Relaxed point defects in AlTiN2 (P4/mmm)

Each is one defect in a periodic cell, named by the atoms that it adds and removes. Nearby atoms may have rearranged, and its site needn't be the most stable one. Unless it was free, the lattice is the bulk crystal's, which may come from another functional.

One interstitial H atom (Al10HN20Ti10), relaxed in r2SCAN with the lattice free:
41
Lattice="-11.7133 5.86 -0.0263 -17.5724 8.7661 4.235 20.4951 -2.9364 0.0048" pbc="T T T"
N 16.142 -1.533 0.049
Al 5.854 -0.012 0.003
Al 11.719 0.01 0.004
Al 2.946 2.945 0.027
Al -2.952 2.963 -0.005
N -7.356 4.43 0
N -4.361 4.434 -0.005
N 13.114 -1.507 0.052
Al -5.866 2.943 0.17
H -11.718 6.722 1.072
Ti -10.342 7.235 2.036
Ti -13.092 7.252 2.05
N 2.907 2.909 2.118
N 5.881 2.907 2.132
Ti 1.402 4.348 2.11
Ti 4.462 4.338 2.102
Ti -7.39 4.448 2.124
Ti -1.455 4.392 2.106
Ti -4.33 4.452 2.12
N -8.823 5.875 2.075
N -5.85 5.855 2.098
N -2.912 5.872 2.055
N -0.004 5.861 2.11
Ti -7.318 7.318 2.085
Ti -4.37 7.345 2.135
Ti -1.491 7.32 2.122
N -17.562 8.794 2.084
N -14.623 8.768 2.081
N -11.722 8.77 2.115
N 8.787 2.809 2.635
Al 2.946 5.791 4.005
N -19.126 10.337 4.147
N -16.001 10.306 4.14
N -7.319 7.327 4.228
Al -14.627 8.781 4.202
Al -8.791 8.769 4.201
N -13.151 10.228 4.219
N -10.235 10.272 4.218
N -7.337 10.252 4.205
Al -17.586 11.714 4.177
Al -11.702 11.703 4.203

One N vacancy (Al18N35Ti18), relaxed in r2SCAN:
71
Lattice="-2.927 -8.781 0 -5.854 5.854 -4.2044 2.927 2.927 -8.4088" pbc="T T T"
Al -5.853 0.001 -12.59
Ti -4.419 -1.42 -10.511
N -2.953 0.006 -10.512
Ti -4.407 1.439 -10.51
Ti -1.499 1.449 -10.511
N -2.935 2.921 -10.513
Ti -4.391 4.391 -10.511
Ti -1.474 4.425 -10.51
N -2.937 5.879 -10.51
N -1.491 -4.363 -8.433
Al -2.927 -2.927 -8.409
Al 0.002 -2.936 -8.419
N -4.363 -1.491 -8.385
N -1.463 -1.459 -8.407
Al -5.855 -0.001 -8.432
Al -2.937 0.003 -8.384
Al -0.001 -0.002 -8.421
N 1.434 1.436 -8.433
N -4.361 1.491 -8.384
N -1.464 1.464 -8.409
Al -5.851 2.915 -8.415
Al -2.926 2.929 -8.396
Al 0.01 2.924 -8.434
N -4.391 4.391 -8.409
N -1.464 4.386 -8.41
Al -2.93 5.863 -8.399
Ti -4.342 -4.407 -6.307
Ti -1.435 -4.434 -6.307
N 0.01 -2.952 -6.308
N -5.841 -2.942 -6.306
N -2.907 -2.933 -6.293
Ti -7.318 -1.464 -6.307
Ti -4.396 -1.462 -6.314
Ti -1.453 -1.498 -6.307
N -5.844 -0.006 -6.331
N -2.911 0.002 -6.298
N 0.008 0.006 -6.305
Ti -4.403 1.469 -6.314
Ti -1.428 1.478 -6.307
Ti 1.48 1.488 -6.307
N -5.854 2.927 -6.307
N -2.915 2.927 -6.301
N 0.026 2.921 -6.305
Ti -4.407 4.395 -6.3
Al -2.916 -5.854 -4.182
N -4.391 -4.391 -4.204
N -1.482 -4.369 -4.183
Al -5.865 -2.927 -4.226
Al -2.926 -2.933 -4.192
N -4.392 -1.466 -4.205
N -1.454 -1.462 -4.205
N -7.29 -1.435 -4.229
Al -5.857 0 -4.202
Al -2.927 0 -4.204
Al 0.003 0 -4.207
N 1.436 1.435 -4.18
N -4.4 1.462 -4.204
N -1.462 1.466 -4.203
Al -5.857 2.939 -4.198
Al -2.928 2.933 -4.216
N -4.372 4.369 -4.226
N -2.94 -5.839 -2.103
Ti -4.439 -4.374 -2.102
Ti -1.447 -4.395 -2.108
N -2.939 -2.927 -2.107
Ti -1.451 -1.469 -2.095
N -2.943 -0.002 -2.11
N -0.01 0.006 -2.078
Ti -1.458 1.462 -2.094
N -2.947 2.933 -2.115
N -1.463 -4.391 0
